Relaxed structures: Pm-3m PrB6(111) on P-3m1 MgBr2(0001)

3 cells of PrB6(111) on 7 of MgBr2(0001), with [11-2] along [5-4-10]; the film is strained by −0.1% and −0.1% in the plane and +0.0% along its normal. The learned potential PET-MAD placed the film on the substrate, for up to three pairs of terminations. DFT then relaxed up to 6 Å on each side of the interface, with the rest of the substrate held and the rest of the film rigid, and the same atoms of each slab alone.

The interface (90 B, 42 Br, 21 Mg and 15 Pr atoms), relaxed in r2SCAN+rVV10:
168
Lattice="-1.9118 9.9341 0 -7.6472 -6.6227 0 0 0 43.2" pbc="T T F"
Br -7.645 -2.206 7.161
Br -3.822 -2.206 7.161
Br -5.733 1.105 7.161
Br -1.91 1.105 7.161
Br -7.645 4.416 7.161
Br -3.822 4.416 7.161
Br -1.91 7.728 7.161
Mg -5.735 -3.309 8.664
Mg -7.647 0.002 8.664
Mg -3.823 0.002 8.664
Mg 0 0.002 8.664
Mg -5.735 3.314 8.664
Mg -1.912 3.314 8.664
Mg -3.823 6.625 8.664
Br -7.645 -4.414 10.159
Br -5.733 -1.102 10.159
Br -1.909 -1.103 10.159
Br -7.645 2.209 10.159
Br -3.821 2.209 10.159
Br -5.733 5.52 10.159
Br -1.909 5.52 10.159
Br -7.647 -2.208 13.419
Br -3.824 -2.208 13.419
Br -5.735 1.104 13.419
Br -1.912 1.104 13.419
Br -7.647 4.415 13.419
Br -3.824 4.415 13.419
Br -1.912 7.727 13.419
Mg -5.735 -3.311 14.916
Mg -7.647 0 14.916
Mg -3.824 0 14.916
Mg 0 0 14.916
Mg -5.735 3.311 14.916
Mg -1.912 3.311 14.916
Mg -3.824 6.623 14.916
Br -7.647 -4.415 16.414
Br -5.735 -1.104 16.414
Br -1.912 -1.104 16.414
Br -7.647 2.208 16.414
Br -3.824 2.208 16.414
Br -5.735 5.519 16.414
Br -1.912 5.519 16.414
Br -3.839 4.461 19.511
Br -7.633 -2.179 19.624
Br -3.854 -2.158 19.637
Br -5.787 1.107 19.617
Br -1.917 1.082 19.643
Br -7.71 4.458 19.651
Br -1.907 7.788 19.681
Mg -1.946 3.344 21.029
Mg -5.742 3.358 21.029
Mg -3.843 6.634 21.075
Mg -5.754 -3.269 21.176
Mg -7.655 0.016 21.174
Mg -3.866 0.028 21.15
Mg -0.022 0.039 21.211
Br -3.858 2.283 22.509
Br -5.713 5.531 22.558
Br -1.955 5.503 22.561
Br -7.717 -4.355 22.663
Br -5.757 -1.069 22.687
Br -1.955 -1.111 22.689
Br -7.61 2.269 22.674
B -5.966 -4.734 25.771
B -5.438 -3.206 25.773
B -8.199 -0.013 25.79
B -4.049 0.775 25.777
B -2.464 1.084 25.777
B -3.52 2.307 25.774
B -6.291 5.504 25.775
B -2.142 6.307 25.778
B -1.608 7.831 25.775
Pr -2.687 -1.902 26.23
Pr -6.548 2.487 26.234
Pr -0.779 3.585 26.244
B -3.795 3.717 26.549
B -3.225 5.361 26.55
B -7.047 -5.673 26.556
B -5.704 -1.802 26.561
B -6.845 -0.487 26.567
B -5.136 -0.157 26.56
B -1.11 0.619 26.562
B -4.935 5.034 26.555
B -1.88 9.24 26.553
B -6.656 -1.482 28.023
B -4.934 -1.146 28.02
B -0.92 -0.378 28.018
B -6.083 0.18 28.022
B -0.35 1.284 28.019
B -8.757 3.271 28.015
B -4.748 4.037 28.011
B -3.024 4.372 28.011
B -4.173 5.7 28.011
Pr -5.266 -4.12 28.529
Pr -3.354 1.391 28.529
Pr -1.441 6.914 28.533
B -7.67 -2.358 29.005
B -3.667 -1.584 29.003
B -1.932 -1.254 29.003
B -6.339 1.494 29.004
B -0.605 2.598 29.004
B -7.491 2.832 29.002
B -5.757 3.162 29.001
B -1.758 3.935 29.001
B -4.427 7.012 29.001
B -7.487 -3.359 30.434
B -3.477 -2.581 30.433
B -2.893 -0.921 30.433
B -7.301 1.836 30.433
B -5.573 2.162 30.433
B -1.568 2.939 30.433
B -6.717 3.495 30.433
B -0.984 4.598 30.434
B -3.661 7.677 30.432
Pr -5.893 -0.815 30.9
Pr -0.158 0.289 30.9
Pr -3.982 4.704 30.9
B -6.212 -3.806 31.413
B -4.5 -3.457 31.413
B -3.143 0.403 31.412
B -8.323 0.958 31.413
B -4.3 1.713 31.413
B -2.588 2.062 31.413
B -6.967 4.819 31.412
B -1.232 5.922 31.412
B -2.388 7.232 31.413
B -6.018 -4.793 32.856
B -5.451 -3.131 32.855
B -8.119 -0.037 32.855
B -4.106 0.726 32.856
B -2.383 1.067 32.855
B -3.539 2.388 32.855
B -6.207 5.482 32.855
B -2.194 6.245 32.856
B -1.627 7.907 32.855
Pr -2.707 -1.925 33.282
Pr -6.53 2.49 33.282
Pr -0.795 3.594 33.282
B -7.046 -5.681 33.834
B -5.707 -1.797 33.832
B -6.835 -0.484 33.832
B -5.134 -0.162 33.834
B -1.1 0.62 33.832
B -3.795 3.722 33.832
B -4.924 5.035 33.832
B -3.222 5.357 33.834
B -1.884 9.241 33.832
B -6.645 -1.464 35.313
B -4.957 -1.142 35.314
B -0.909 -0.36 35.313
B -6.079 0.155 35.318
B -0.343 1.259 35.318
B -8.78 3.273 35.314
B -4.733 4.055 35.313
B -3.045 4.377 35.314
B -4.167 5.674 35.318
Pr -5.247 -4.127 35.641
Pr -3.335 1.392 35.641
Pr -1.424 6.911 35.641
B -7.741 -2.415 36.051
B -3.587 -1.619 36.057
B -2.005 -1.312 36.051
B -6.355 1.583 36.053
B -0.62 2.687 36.053
B -7.411 2.796 36.057
B -5.829 3.104 36.051
B -1.676 3.9 36.057
B -4.443 7.102 36.053

The strained slab of Pm-3m PrB6(111) alone (90 B and 15 Pr atoms), relaxed in r2SCAN+rVV10:
105
Lattice="-1.9118 9.9341 0 -7.6472 -6.6227 0 0 0 24" pbc="T T F"
B -5.968 -4.734 6.84
B -5.435 -3.203 6.839
B -8.201 -0.014 6.845
B -4.056 0.785 6.84
B -2.466 1.09 6.845
B -3.523 2.316 6.839
B -6.289 5.505 6.845
B -2.144 6.303 6.84
B -1.612 7.835 6.839
Pr -2.703 -1.918 7.34
Pr -6.527 2.497 7.34
Pr -0.791 3.601 7.34
B -7.048 -5.671 7.635
B -5.706 -1.799 7.634
B -6.849 -0.482 7.641
B -5.137 -0.152 7.635
B -1.114 0.622 7.641
B -3.794 3.72 7.634
B -4.938 5.037 7.641
B -3.225 5.367 7.635
B -1.882 9.239 7.634
B -6.659 -1.479 9.097
B -4.936 -1.142 9.096
B -0.923 -0.375 9.097
B -6.086 0.184 9.098
B -0.351 1.288 9.098
B -8.76 3.273 9.096
B -4.747 4.04 9.097
B -3.024 4.377 9.096
B -4.175 5.703 9.098
Pr -5.267 -4.121 9.609
Pr -3.355 1.398 9.609
Pr -1.443 6.917 9.609
B -7.669 -2.353 10.086
B -3.671 -1.58 10.085
B -1.934 -1.25 10.086
B -6.341 1.496 10.086
B -0.605 2.599 10.086
B -7.494 2.835 10.085
B -5.758 3.165 10.086
B -1.759 3.939 10.085
B -4.429 7.015 10.086
B -7.487 -3.356 11.515
B -3.48 -2.577 11.515
B -2.896 -0.918 11.515
B -7.303 1.838 11.515
B -5.575 2.163 11.515
B -1.568 2.942 11.515
B -6.719 3.497 11.515
B -0.984 4.601 11.515
B -3.663 7.682 11.515
Pr -5.895 -0.812 11.983
Pr -0.16 0.292 11.983
Pr -3.983 4.707 11.983
B -6.214 -3.803 12.495
B -4.501 -3.455 12.495
B -3.145 0.406 12.495
B -8.325 0.961 12.495
B -4.302 1.716 12.495
B -2.589 2.064 12.495
B -6.969 4.821 12.495
B -1.233 5.925 12.495
B -2.39 7.235 12.495
B -6.019 -4.79 13.939
B -5.452 -3.128 13.937
B -8.12 -0.034 13.937
B -4.107 0.729 13.939
B -2.385 1.07 13.937
B -3.54 2.391 13.937
B -6.209 5.485 13.937
B -2.196 6.248 13.939
B -1.629 7.91 13.937
Pr -2.708 -1.922 14.364
Pr -6.532 2.493 14.364
Pr -0.796 3.597 14.364
B -7.047 -5.678 14.917
B -5.709 -1.794 14.914
B -6.837 -0.481 14.915
B -5.136 -0.159 14.917
B -1.101 0.623 14.915
B -3.797 3.725 14.914
B -4.925 5.038 14.915
B -3.224 5.359 14.917
B -1.885 9.243 14.914
B -6.646 -1.461 16.395
B -4.958 -1.139 16.396
B -0.911 -0.358 16.395
B -6.08 0.158 16.4
B -0.345 1.262 16.4
B -8.782 3.276 16.396
B -4.734 4.058 16.395
B -3.047 4.38 16.396
B -4.169 5.677 16.4
Pr -5.249 -4.124 16.724
Pr -3.337 1.395 16.724
Pr -1.425 6.914 16.724
B -7.743 -2.413 17.134
B -3.589 -1.616 17.139
B -2.007 -1.309 17.134
B -6.357 1.586 17.136
B -0.621 2.69 17.136
B -7.413 2.799 17.139
B -5.831 3.106 17.134
B -1.677 3.903 17.139
B -4.445 7.105 17.136
